Relaxed structures: NaTaO3/La0.5Bi0.5AlO3 on NaTaO3(001)

Each layer is strained to the substrate's lattice, and an alloy is one ordered cell. In a superlattice, the layers' middles were held while the interfaces relaxed.

Bulk La0.5Bi0.5AlO3, strained in its (001) plane, started from a⁻a⁻c⁺ tilts (La0.5Bi0.5AlO3), relaxed in r2SCAN:
{"group": "P2_1/m", "cell": {"a": 5.49, "b": 7.434, "c": 5.49, "beta": 90.0}, "sites": [["Al", "2a", 0, 0, 0], ["Al", "2d", 0.5, 0, 0.5], ["Bi", "2e", 0.0078, 0.75, 0.4428], ["La", "2e", 0.4967, 0.25, 0.0173], ["O", "2e", 0.0479, 0.75, 0.0184], ["O", "2e", 0.4461, 0.75, 0.5095], ["O", "4f", 0.2431, 0.0192, 0.2567], ["O", "4f", 0.2586, 0.0308, 0.761]]}

Bulk La0.5Bi0.5AlO3, strained in its (001) plane, started from a⁻a⁻c⁻ tilts (La0.5Bi0.5AlO3), relaxed in r2SCAN:
{"group": "Pmma", "cell": {"a": 7.458, "b": 5.49, "c": 5.49}, "sites": [["Al", "2a", 0, 0, 0], ["Al", "2d", 0, 0.5, 0.5], ["Bi", "2f", 0.25, 0.5, 0.9274], ["La", "2e", 0.25, 0, 0.485], ["O", "2e", 0.25, 0, 0.0455], ["O", "2f", 0.25, 0.5, 0.4872], ["O", "8l", 0.0264, 0.2475, 0.7466]]}

A superlattice of the two layers (11 Al, 6 Bi, 5 La, 13 Na, 72 O and 13 Ta atoms), relaxed in r2SCAN:
120
Lattice="5.49 0 0 0 5.49 0 0 -0.0001 45.7862" pbc="T T T"
O 4.157 1.353 0.246
O 4.13 4.134 0.282
La 2.736 0.046 1.862
O 2.476 2.729 1.903
Bi 5.437 3.089 1.884
O 0.279 5.338 1.877
O 4.122 4.074 3.499
O 4.039 1.279 3.584
Al 2.798 2.708 3.739
Al 5.484 0.078 3.76
O 1.363 1.354 3.939
O 1.378 4.112 3.933
La 2.817 0.039 5.6
O 2.827 2.758 5.596
Bi 0.382 2.863 5.603
O 5.239 5.399 5.602
O 1.391 1.359 7.261
O 1.391 4.131 7.261
Al 0 0 7.458
Al 2.745 2.745 7.458
O 4.099 1.359 7.655
O 4.099 4.131 7.655
O 0.25 0 9.323
La 2.662 0 9.323
O 2.675 2.745 9.323
Bi 5.091 2.745 9.323
O 4.099 1.359 10.991
O 4.099 4.131 10.991
Al 0 0 11.188
Al 2.745 2.745 11.188
O 1.391 1.359 11.385
O 1.391 4.131 11.385
La 2.828 0 13.052
O 5.24 0 13.052
Bi 0.399 2.745 13.052
O 2.815 2.745 13.052
O 1.335 1.404 14.746
O 1.361 4.138 14.711
Al 2.829 2.754 14.938
Al 5.462 5.429 14.888
O 4.071 1.343 15.114
O 4.055 4.166 15.088
Bi 0.082 2.43 16.716
O 0.268 0.126 16.768
O 2.454 2.776 16.781
La 2.769 5.388 16.818
O 4.032 1.29 18.389
O 4.271 3.977 18.475
Al 2.774 2.726 18.638
Al 5.474 0.044 18.654
O 1.191 1.561 18.759
O 1.452 4.234 18.858
Bi 0.054 3.011 20.165
Na 2.747 0.121 20.425
O 3.011 2.668 20.502
O 5.188 5.43 20.508
O 1.131 1.611 22.246
O 1.578 4.335 22.189
Ta 2.766 2.763 22.44
Ta 5.489 0.041 22.455
O 3.877 1.144 22.71
O 4.344 3.892 22.687
O 0.355 0.059 24.398
Na 0.013 2.65 24.413
O 2.397 2.841 24.397
Na 2.748 5.37 24.418
O 3.905 1.165 26.076
O 4.335 3.91 26.087
Ta 0 0.002 26.348
Ta 2.748 2.748 26.34
O 1.159 1.591 26.594
O 1.589 4.337 26.608
Na 2.731 0.13 28.292
O 3.11 2.671 28.286
Na 0.015 2.872 28.289
O 5.123 5.423 28.287
O 1.162 1.581 29.966
O 1.583 4.326 29.966
Ta 0 0 30.232
Ta 2.745 2.745 30.232
O 3.907 1.164 30.498
O 4.328 3.909 30.498
O 0.369 0.074 32.176
Na 5.475 2.617 32.176
O 2.376 2.819 32.176
Na 2.76 5.362 32.176
O 3.907 1.164 33.854
O 4.328 3.909 33.854
Ta 0 0 34.121
Ta 2.745 2.745 34.121
O 1.162 1.581 34.387
O 1.583 4.326 34.387
Na 2.73 0.128 36.065
O 3.114 2.671 36.065
Na 0.015 2.873 36.065
O 5.121 5.416 36.065
O 1.157 1.589 37.731
O 1.579 4.332 37.738
Ta 5.486 0.005 38.041
Ta 2.738 2.75 37.975
O 3.895 1.174 38.274
O 4.315 3.914 38.279
Na 5.452 2.61 39.947
O 2.343 2.826 39.931
Na 2.749 5.371 39.944
O 0.354 0.097 39.954
O 3.894 1.186 41.635
O 4.305 3.93 41.618
Ta 2.715 2.744 41.813
Ta 5.468 5.487 41.969
O 1.573 4.335 42.136
O 1.159 1.601 42.162
Na 2.727 0.043 43.801
O 3.115 2.745 43.802
Na 5.477 2.851 43.83
O 5.156 5.445 43.857
O 1.423 1.251 45.593
Ta 2.701 2.697 45.643
O 1.319 4.073 45.611
Al 5.474 0.029 45.677
